Relaxed crystal structures

TiAl3 (I4/mmm), relaxed in r2SCAN:
{"group": "I4/mmm", "cell": {"a": 3.853, "c": 33.607}, "sites": [["Ti", "4e", 0, 0, 0.0583], ["Ti", "4e", 0, 0, 0.3136], ["Al", "4c", 0, 0.5, 0], ["Al", "4d", 0, 0.5, 0.25], ["Al", "4e", 0, 0, 0.1873], ["Al", "4e", 0, 0, 0.4377], ["Al", "8g", 0, 0.5, 0.1236]]}

OsIr7Al8 (Pm-3m), relaxed in r2SCAN:
{"group": "Pm-3m", "cell": {"a": 5.982}, "sites": [["Os", "1a", 0, 0, 0], ["Ir", "3d", 0.5, 0, 0], ["Ir", "3c", 0, 0.5, 0.5], ["Ir", "1b", 0.5, 0.5, 0.5], ["Al", "8g", 0.2476, 0.2476, 0.2476]]}

OsIr3Al4 (Im-3m), relaxed in r2SCAN:
{"group": "Im-3m", "cell": {"a": 5.982}, "sites": [["Os", "2a", 0, 0, 0], ["Ir", "6b", 0, 0.5, 0.5], ["Al", "8c", 0.25, 0.25, 0.25]]}

OsIrAl2 (Fm-3m), relaxed in PBEsol:
{"group": "Fm-3m", "cell": {"a": 5.976}, "sites": [["Os", "4a", 0, 0, 0], ["Ir", "4b", 0.5, 0.5, 0.5], ["Al", "8c", 0.25, 0.25, 0.25]]}

MgIr4Al3 (Im-3m), relaxed in PBEsol:
{"group": "Im-3m", "cell": {"a": 6.006}, "sites": [["Mg", "2a", 0, 0, 0], ["Al", "6b", 0, 0.5, 0.5], ["Ir", "8c", 0.25, 0.25, 0.25]]}

Ir4ZnAl3 (Im-3m), relaxed in PBEsol:
{"group": "Im-3m", "cell": {"a": 5.976}, "sites": [["Zn", "2a", 0, 0, 0], ["Al", "6b", 0, 0.5, 0.5], ["Ir", "8c", 0.25, 0.25, 0.25]]}

Ir4BeAl3 (Im-3m), relaxed in PBEsol:
{"group": "Im-3m", "cell": {"a": 5.886}, "sites": [["Be", "2a", 0, 0, 0], ["Al", "6b", 0, 0.5, 0.5], ["Ir", "8c", 0.25, 0.25, 0.25]]}

MgIr4Al3 (P4/mmm), relaxed in PBEsol:
{"group": "P4/mmm", "cell": {"a": 6.016, "c": 3}, "sites": [["Mg", "1a", 0, 0, 0], ["Al", "1c", 0.5, 0.5, 0], ["Al", "2f", 0, 0.5, 0], ["Ir", "4k", 0.2562, 0.2562, 0.5]]}

MgIr3Al2 (Cmmm), relaxed in r2SCAN:
{"group": "Cmmm", "cell": {"a": 12.797, "b": 4.281, "c": 3.006}, "sites": [["Mg", "2a", 0, 0, 0], ["Al", "4g", 0.3357, 0, 0], ["Ir", "2c", 0.5, 0, 0.5], ["Ir", "4h", 0.1719, 0, 0.5]]}

MgIr4Al3 (Cmmm), relaxed in r2SCAN:
{"group": "Cmmm", "cell": {"a": 12.05, "b": 6.033, "c": 3.001}, "sites": [["Mg", "2a", 0, 0, 0], ["Al", "2b", 0.5, 0, 0], ["Al", "4g", 0.2473, 0, 0], ["Ir", "8q", 0.1281, 0.2575, 0.5]]}
